Relaxed point defects in InGaZnO4 (C2/m)

Each is one defect in a periodic cell, named by the atoms that it adds and removes. Nearby atoms may have rearranged, and its site needn't be the most stable one. Unless it was free, the lattice is the bulk crystal's, which may come from another functional.

One O vacancy (Ga12In12O47Zn12), relaxed in r2SCAN:
83
Lattice="8.0576 1.6484 5.7591 9.2522 1.6484 -5.6683 17.9071 13.1872 -5.6229" pbc="T T T"
O 27.959 14.82 -10.263
O 21.589 11.509 -9.118
O 23.494 13.158 -7.822
Zn 25.456 12.966 -7.499
O 19.165 8.238 -7.372
O 19.192 11.54 -7.363
In 22.27 11.539 -7.052
O 17.142 9.9 -6.633
Ga 19.219 9.888 -6.416
Ga 19.208 13.197 -6.413
Ga 27.889 14.803 -6.363
O 21.148 9.87 -6.157
O 21.143 13.207 -6.16
O 29.836 14.804 -6.132
O 14.709 6.579 -5.076
O 14.705 9.911 -5.086
O 23.26 11.544 -5.077
Ga 25.248 11.539 -5.043
Ga 16.64 6.604 -4.808
Ga 16.637 9.897 -4.807
O 18.714 6.614 -4.592
O 18.719 9.884 -4.597
O 27.38 14.834 -4.562
In 13.49 4.949 -4.213
In 13.609 8.244 -4.166
In 22.154 9.893 -4.166
In 22.14 13.188 -4.171
In 30.809 14.828 -4.115
O 25.331 13.139 -3.924
O 16.638 8.257 -3.845
O 16.667 11.531 -3.838
Zn 10.38 6.62 -3.651
Zn 10.374 3.295 -3.62
Zn 27.671 13.159 -3.562
Zn 19.056 8.252 -3.548
Zn 19.032 11.532 -3.549
O 12.335 3.3 -3.418
O 12.352 6.624 -3.431
O 21.014 8.24 -3.339
O 20.994 11.534 -3.333
O 5.633 3.262 -2.222
O 14.247 4.951 -2.166
O 14.266 8.267 -2.115
O 22.97 9.891 -2.148
O 22.936 13.217 -2.142
Zn 7.596 3.254 -2.009
Zn 16.209 4.978 -1.961
Zn 24.933 9.901 -1.969
Zn 24.901 13.184 -1.968
Zn 16.231 8.468 -1.82
O 9.918 3.272 -1.669
O 18.574 4.97 -1.625
O 18.538 8.321 -1.602
O 18.544 11.459 -1.595
In 4.439 1.643 -1.422
In 13.09 3.296 -1.376
In 13.091 6.596 -1.376
In 21.871 8.224 -1.328
In 21.858 11.556 -1.332
O 7.884 1.57 -0.994
O 7.888 4.938 -0.971
O 16.539 6.66 -0.953
Ga 9.973 4.939 -0.745
Ga 18.635 6.62 -0.699
Ga 18.919 9.889 -0.672
O 11.91 4.941 -0.492
O 20.584 6.63 -0.468
O 20.746 9.885 -0.433
O 5.409 1.654 0.57
O 14.072 3.283 0.616
O 14.064 6.588 0.615
Ga 7.352 1.627 0.814
Ga 16.009 3.277 0.894
Ga 16.008 6.614 0.854
O 18.123 9.887 0.982
O 18.129 6.596 1.107
In 12.91 4.94 1.5
O 16.077 8.289 1.732
O 7.429 3.278 1.76
O 16.069 4.956 1.788
Zn 9.781 3.293 2.1
O 11.746 3.295 2.294
O 7.287 1.65 4.739
